Relaxed crystal structures

ReO2 (P42/mnm), relaxed in r2SCAN:
{"group": "P4_2/mnm", "cell": {"a": 4.88, "c": 2.723}, "sites": [["Re", "2a", 0, 0, 0], ["O", "4f", 0.2844, 0.2844, 0]]}

RbReO3 (Pm-3m), relaxed in r2SCAN:
{"group": "Pm-3m", "cell": {"a": 3.936}, "sites": [["Rb", "1b", 0.5, 0.5, 0.5], ["Re", "1a", 0, 0, 0], ["O", "3d", 0.5, 0, 0]]}

OsReO6 (Fm-3m), relaxed in r2SCAN:
{"group": "Fm-3m", "cell": {"a": 7.477}, "sites": [["Re", "4a", 0, 0, 0], ["Os", "4b", 0.5, 0.5, 0.5], ["O", "24e", 0.249, 0, 0]]}

OsReO6 (P4/mmm), relaxed in r2SCAN:
{"group": "P4/mmm", "cell": {"a": 3.736, "c": 7.493}, "sites": [["Re", "1a", 0, 0, 0], ["Os", "1b", 0, 0, 0.5], ["O", "2f", 0, 0.5, 0], ["O", "2e", 0, 0.5, 0.5], ["O", "2g", 0, 0, 0.2447]]}

Re2O5N (P4/mmm), relaxed in r2SCAN:
{"group": "P4/mmm", "cell": {"a": 3.757, "c": 7.51}, "sites": [["N", "1a", 0, 0, 0], ["Re", "2g", 0, 0, 0.245], ["O", "1b", 0, 0, 0.5], ["O", "4i", 0, 0.5, 0.252]]}

MoReO6 (P4mm), relaxed in PBEsol:
{"group": "P4mm", "cell": {"a": 5.308, "c": 3.807}, "sites": [["Re", "1a", 0, 0, 0.03], ["Mo", "1b", 0.5, 0.5, 0.9513], ["O", "1a", 0, 0, 0.5005], ["O", "1b", 0.5, 0.5, 0.4833], ["O", "4d", 0.2469, 0.2469, -0.0077]]}

OsReO6 (P4/mmm), relaxed in r2SCAN:
{"group": "P4/mmm", "cell": {"a": 5.292, "c": 3.738}, "sites": [["Re", "1a", 0, 0, 0], ["Os", "1c", 0.5, 0.5, 0], ["O", "1b", 0, 0, 0.5], ["O", "1d", 0.5, 0.5, 0.5], ["O", "4j", 0.247, 0.247, 0]]}

OsReO6 (P4/mmm), relaxed in PBEsol:
{"group": "P4/mmm", "cell": {"a": 3.735, "c": 7.487}, "sites": [["Re", "1a", 0, 0, 0], ["Os", "1b", 0, 0, 0.5], ["O", "2f", 0, 0.5, 0], ["O", "2e", 0, 0.5, 0.5], ["O", "2g", 0, 0, 0.2453]]}

MoReO6 (P4/mmm), relaxed in r2SCAN:
{"group": "P4/mmm", "cell": {"a": 3.766, "c": 7.544}, "sites": [["Re", "1a", 0, 0, 0], ["Mo", "1b", 0, 0, 0.5], ["O", "2f", 0, 0.5, 0], ["O", "2e", 0, 0.5, 0.5], ["O", "2g", 0, 0, 0.2445]]}
